Relaxed structures from a DFT study of Co(CO)2(NO) adsorbed on Co/Si-terminated CoSi(100)

They can include metastable forms and reference structures, such as a clean host or a free molecule. Learned potentials proposed many of the starting structures, and made any amorphous part.

A slab (C2Co49NO3Si48), relaxed in rev-vdW-DF2 with the first 48 atoms held:
103
Lattice="12.4992 0 0 -3.1248 9.3744 0 0 0 25" pbc="T T F"
Co 0 2.219 6
Co 6.25 2.219 6
Co 3.125 5.344 6
Co 9.374 5.344 6
Co 0 8.469 6
Co 6.25 8.469 6
Si 0.983 0 6.055
Si 7.232 0 6.055
Si 4.107 3.125 6.055
Si 10.357 3.125 6.055
Si 0.983 6.25 6.055
Si 7.232 6.25 6.055
Si 4.687 0.58 6.874
Si 10.937 0.58 6.874
Co 2.468 1.562 6.929
Co 8.718 1.562 6.929
Si 1.562 3.704 6.874
Si 7.812 3.704 6.874
Co -0.657 4.687 6.929
Co 5.593 4.687 6.929
Si -1.562 6.829 6.874
Si 4.687 6.829 6.874
Co 2.468 7.812 6.929
Co 8.718 7.812 6.929
Co 4.687 2.468 8.21
Co 10.937 2.468 8.21
Co 1.562 5.593 8.21
Co 7.812 5.593 8.21
Co -1.562 8.718 8.21
Co 4.687 8.718 8.21
Si 0.58 1.562 8.264
Si 6.829 1.562 8.264
Si 3.704 4.687 8.264
Si 9.954 4.687 8.264
Si 0.58 7.812 8.264
Si 6.829 7.812 8.264
Co 5.344 0 9.139
Co 11.594 0 9.139
Si 3.125 0.983 9.084
Si 9.374 0.983 9.084
Co 2.219 3.125 9.139
Co 8.469 3.125 9.139
Si 0 4.107 9.084
Si 6.25 4.107 9.084
Co -0.906 6.25 9.139
Co 5.344 6.25 9.139
Si 3.125 7.232 9.084
Si 9.374 7.232 9.084
Co 0.012 2.212 10.431
Co 6.264 2.215 10.417
Co 9.392 5.335 10.427
Co 3.134 5.354 10.428
Co 0.013 8.471 10.423
Co 6.274 8.47 10.422
Si 4.103 3.135 10.472
Si 10.357 3.12 10.508
Si 7.241 6.245 10.491
Si 0.979 6.263 10.51
Si -2.138 9.367 10.504
Si 4.117 9.366 10.484
Si 4.686 0.572 11.305
Si 10.956 0.561 11.303
Co 2.486 1.537 11.316
Co 8.744 1.549 11.321
Si 1.564 3.697 11.306
Si 7.832 3.7 11.302
Co -0.646 4.649 11.326
Co 5.598 4.682 11.279
Si -1.543 6.808 11.309
Si 4.686 6.827 11.304
Co 2.458 7.833 11.343
Co 8.753 7.769 11.312
Co 4.711 2.497 12.574
Co 10.96 2.462 12.638
Co 1.602 5.615 12.62
Co 7.849 5.573 12.614
Co -1.477 8.727 12.625
Co 4.766 8.72 12.582
Si 6.824 1.557 12.674
Si 3.729 4.679 12.842
Si 6.879 7.77 12.835
Si 0.608 1.541 12.853
Si 9.955 4.607 12.905
Si 0.666 7.819 12.965
Co 2.217 3.068 13.416
Si 6.264 4.094 13.429
Co -0.907 6.183 13.397
Co 5.325 6.205 13.42
Co 8.504 9.289 13.389
Si 9.52 0.86 13.517
Si 3.225 0.961 13.481
Si 0.09 4.052 13.476
Si 3.217 7.197 13.481
Si 9.489 7.163 13.462
Co 8.355 2.987 13.58
Co 5.428 0.007 13.652
Co 7.597 0.877 14.826
N 5.879 0.389 15.361
C 7.895 2.67 15.418
C 8.502 0.033 16.085
O 5.359 0.242 16.424
O 7.889 3.272 16.427
O 5.976 8.856 16.901

A slab (C2Co49NO3Si48), relaxed in rev-vdW-DF2 with the first 48 atoms held:
103
Lattice="12.4992 0 0 -3.1248 9.3744 0 0 0 25" pbc="T T F"
Co 0 2.219 6
Co 6.25 2.219 6
Co 3.125 5.344 6
Co 9.374 5.344 6
Co 0 8.469 6
Co 6.25 8.469 6
Si 0.983 0 6.055
Si 7.232 0 6.055
Si 4.107 3.125 6.055
Si 10.357 3.125 6.055
Si 0.983 6.25 6.055
Si 7.232 6.25 6.055
Si 4.687 0.58 6.874
Si 10.937 0.58 6.874
Co 2.468 1.562 6.929
Co 8.718 1.562 6.929
Si 1.562 3.704 6.874
Si 7.812 3.704 6.874
Co -0.657 4.687 6.929
Co 5.593 4.687 6.929
Si -1.562 6.829 6.874
Si 4.687 6.829 6.874
Co 2.468 7.812 6.929
Co 8.718 7.812 6.929
Co 4.687 2.468 8.21
Co 10.937 2.468 8.21
Co 1.562 5.593 8.21
Co 7.812 5.593 8.21
Co -1.562 8.718 8.21
Co 4.687 8.718 8.21
Si 0.58 1.562 8.264
Si 6.829 1.562 8.264
Si 3.704 4.687 8.264
Si 9.954 4.687 8.264
Si 0.58 7.812 8.264
Si 6.829 7.812 8.264
Co 5.344 0 9.139
Co 11.594 0 9.139
Si 3.125 0.983 9.084
Si 9.374 0.983 9.084
Co 2.219 3.125 9.139
Co 8.469 3.125 9.139
Si 0 4.107 9.084
Si 6.25 4.107 9.084
Co -0.906 6.25 9.139
Co 5.344 6.25 9.139
Si 3.125 7.232 9.084
Si 9.374 7.232 9.084
Co 0.03 2.217 10.414
Co 6.259 2.216 10.422
Co 3.14 5.333 10.422
Co 9.377 5.342 10.406
Co 0.009 8.466 10.424
Co 6.257 8.478 10.433
Si 7.23 0.012 10.511
Si 4.109 3.117 10.502
Si 10.377 3.1 10.459
Si 0.982 6.242 10.496
Si 7.224 6.266 10.484
Si -2.141 9.369 10.494
Si 4.702 0.57 11.305
Si 10.938 0.558 11.305
Co 2.494 1.526 11.317
Co 8.711 1.584 11.349
Si 1.585 3.681 11.305
Si 7.798 3.7 11.289
Co -0.62 4.665 11.344
Co 5.599 4.661 11.316
Si -1.561 6.824 11.319
Si 4.684 6.82 11.307
Co 2.477 7.779 11.306
Co 8.729 7.79 11.321
Co 4.756 2.483 12.632
Co 10.992 2.453 12.568
Si 9.957 4.606 12.559
Co 1.589 5.58 12.607
Co 7.814 5.6 12.582
Co -1.536 8.731 12.618
Co 4.726 8.735 12.626
Si 0.608 1.525 12.841
Si 0.6 7.81 12.834
Si 3.712 4.666 12.855
Si 6.846 7.797 12.854
Si 6.901 1.557 12.95
Co 2.218 3.049 13.415
Co 5.322 6.189 13.42
Co 2.215 9.319 13.401
Co 8.431 9.341 13.432
Si 3.226 0.926 13.473
Si 9.452 0.964 13.499
Si 0.083 3.983 13.54
Si 6.331 4.076 13.466
Co -0.918 6.239 13.483
Si 3.196 7.179 13.466
Si 9.399 7.243 13.547
Co 8.543 3.111 13.561
Co 9.559 5.201 14.705
N -1.013 4.986 14.889
C 8.686 3.553 15.379
O -0.415 5.959 15.485
C 9.152 6.108 16.178
O 8.435 3.13 16.445
O 8.868 6.692 17.129

A slab (C2Co49NO3Si48), relaxed in rev-vdW-DF2 with the first 48 atoms held:
103
Lattice="12.4992 0 0 -3.1248 9.3744 0 0 0 25" pbc="T T F"
Co 0 2.219 6
Co 6.25 2.219 6
Co 3.125 5.344 6
Co 9.374 5.344 6
Co 0 8.469 6
Co 6.25 8.469 6
Si 0.983 0 6.055
Si 7.232 0 6.055
Si 4.107 3.125 6.055
Si 10.357 3.125 6.055
Si 0.983 6.25 6.055
Si 7.232 6.25 6.055
Si 4.687 0.58 6.874
Si 10.937 0.58 6.874
Co 2.468 1.562 6.929
Co 8.718 1.562 6.929
Si 1.562 3.704 6.874
Si 7.812 3.704 6.874
Co -0.657 4.687 6.929
Co 5.593 4.687 6.929
Si -1.562 6.829 6.874
Si 4.687 6.829 6.874
Co 2.468 7.812 6.929
Co 8.718 7.812 6.929
Co 4.687 2.468 8.21
Co 10.937 2.468 8.21
Co 1.562 5.593 8.21
Co 7.812 5.593 8.21
Co -1.562 8.718 8.21
Co 4.687 8.718 8.21
Si 0.58 1.562 8.264
Si 6.829 1.562 8.264
Si 3.704 4.687 8.264
Si 9.954 4.687 8.264
Si 0.58 7.812 8.264
Si 6.829 7.812 8.264
Co 5.344 0 9.139
Co 11.594 0 9.139
Si 3.125 0.983 9.084
Si 9.374 0.983 9.084
Co 2.219 3.125 9.139
Co 8.469 3.125 9.139
Si 0 4.107 9.084
Si 6.25 4.107 9.084
Co -0.906 6.25 9.139
Co 5.344 6.25 9.139
Si 3.125 7.232 9.084
Si 9.374 7.232 9.084
Co 0.018 2.211 10.427
Co 6.258 2.229 10.428
Co 3.137 5.346 10.423
Co 9.399 5.346 10.422
Co 0.012 8.461 10.431
Co 6.264 8.465 10.417
Si 7.228 0.01 10.472
Si 4.104 3.139 10.51
Si 10.365 3.121 10.49
Si 0.987 6.243 10.505
Si 7.242 6.241 10.484
Si -2.142 9.37 10.508
Si 4.689 0.573 11.306
Si 10.957 0.576 11.302
Co 2.478 1.525 11.326
Co 8.723 1.558 11.278
Si 1.582 3.683 11.309
Si 7.811 3.702 11.304
Co -0.622 4.645 11.313
Co 5.583 4.709 11.343
Si -1.543 6.811 11.303
Si 4.686 6.822 11.305
Co 2.486 7.786 11.317
Co 8.744 7.799 11.321
Co 10.974 2.449 12.613
Co 4.727 2.491 12.62
Co 1.648 5.603 12.625
Co 7.891 5.595 12.583
Co -1.54 8.712 12.638
Co 4.712 8.747 12.574
Si 6.825 7.806 12.674
Si 6.853 1.554 12.842
Si 10.004 4.646 12.836
Si 0.581 1.483 12.905
Si 0.608 7.791 12.853
Si 3.791 4.695 12.966
Si 9.388 0.971 13.427
Co 2.218 3.058 13.397
Co 8.45 3.08 13.42
Co -0.87 6.165 13.39
Co 2.217 9.318 13.416
Si 3.215 0.928 13.476
Si 0.115 4.039 13.462
Si 6.342 4.072 13.481
Si 9.519 7.11 13.518
Si 3.226 7.21 13.482
Co 8.355 9.239 13.578
Co 5.43 6.257 13.653
Co 7.598 7.132 14.829
N 5.885 6.63 15.364
C 7.884 8.935 15.411
C 8.516 6.327 16.103
O 10.985 0.163 16.42
O 5.367 6.472 16.427
O 9.127 5.811 16.934

A slab (C2Co49NO3Si48), relaxed in rev-vdW-DF2 with the first 48 atoms held:
103
Lattice="12.4992 0 0 -3.1248 9.3744 0 0 0 25" pbc="T T F"
Co 0 2.219 6
Co 6.25 2.219 6
Co 3.125 5.344 6
Co 9.374 5.344 6
Co 0 8.469 6
Co 6.25 8.469 6
Si 0.983 0 6.055
Si 7.232 0 6.055
Si 4.107 3.125 6.055
Si 10.357 3.125 6.055
Si 0.983 6.25 6.055
Si 7.232 6.25 6.055
Si 4.687 0.58 6.874
Si 10.937 0.58 6.874
Co 2.468 1.562 6.929
Co 8.718 1.562 6.929
Si 1.562 3.704 6.874
Si 7.812 3.704 6.874
Co -0.657 4.687 6.929
Co 5.593 4.687 6.929
Si -1.562 6.829 6.874
Si 4.687 6.829 6.874
Co 2.468 7.812 6.929
Co 8.718 7.812 6.929
Co 4.687 2.468 8.21
Co 10.937 2.468 8.21
Co 1.562 5.593 8.21
Co 7.812 5.593 8.21
Co -1.562 8.718 8.21
Co 4.687 8.718 8.21
Si 0.58 1.562 8.264
Si 6.829 1.562 8.264
Si 3.704 4.687 8.264
Si 9.954 4.687 8.264
Si 0.58 7.812 8.264
Si 6.829 7.812 8.264
Co 5.344 0 9.139
Co 11.594 0 9.139
Si 3.125 0.983 9.084
Si 9.374 0.983 9.084
Co 2.219 3.125 9.139
Co 8.469 3.125 9.139
Si 0 4.107 9.084
Si 6.25 4.107 9.084
Co -0.906 6.25 9.139
Co 5.344 6.25 9.139
Si 3.125 7.232 9.084
Si 9.374 7.232 9.084
Co 0.016 2.207 10.423
Co 6.254 2.227 10.423
Co 3.136 5.34 10.424
Co 9.4 5.34 10.415
Co 0.013 8.459 10.429
Co 6.258 8.482 10.424
Si 7.227 0.017 10.484
Si 4.102 3.129 10.51
Si 10.363 3.126 10.488
Si 0.983 6.24 10.502
Si 7.243 6.247 10.476
Si -2.138 9.362 10.503
Si 4.692 0.567 11.305
Si 10.964 0.572 11.306
Co 2.487 1.523 11.32
Co 8.705 1.586 11.343
Si 1.575 3.682 11.308
Si 7.822 3.709 11.29
Co -0.626 4.649 11.308
Co 5.579 4.707 11.326
Si -1.552 6.804 11.312
Si 4.682 6.82 11.302
Co 2.484 7.779 11.316
Co 8.75 7.781 11.316
Co 4.737 2.484 12.634
Co 10.974 2.472 12.599
Co 1.633 5.597 12.623
Co 7.877 5.58 12.572
Co -1.532 8.707 12.631
Co 4.702 8.731 12.588
Si 6.813 7.832 12.661
Si 0.589 1.506 12.864
Si 6.854 1.525 12.86
Si 3.766 4.681 12.945
Si 9.992 4.651 12.854
Si 0.604 7.782 12.851
Co 2.209 3.051 13.403
Si 6.328 4.047 13.414
Co -0.892 6.171 13.408
Co 2.213 9.305 13.416
Si 3.216 0.918 13.47
Si 9.435 0.939 13.466
Si 0.1 4.048 13.467
Si 3.216 7.185 13.477
Co 8.399 9.306 13.468
Co 8.478 3.038 13.555
Co 5.424 6.201 13.633
Si 9.498 7.126 13.551
Co 7.479 7.146 14.693
C 8.568 3.173 15.301
N 5.92 6.447 15.353
C 8.063 8.238 15.924
O 8.628 3.286 16.449
O 5.429 6.258 16.425
O 8.45 8.997 16.709
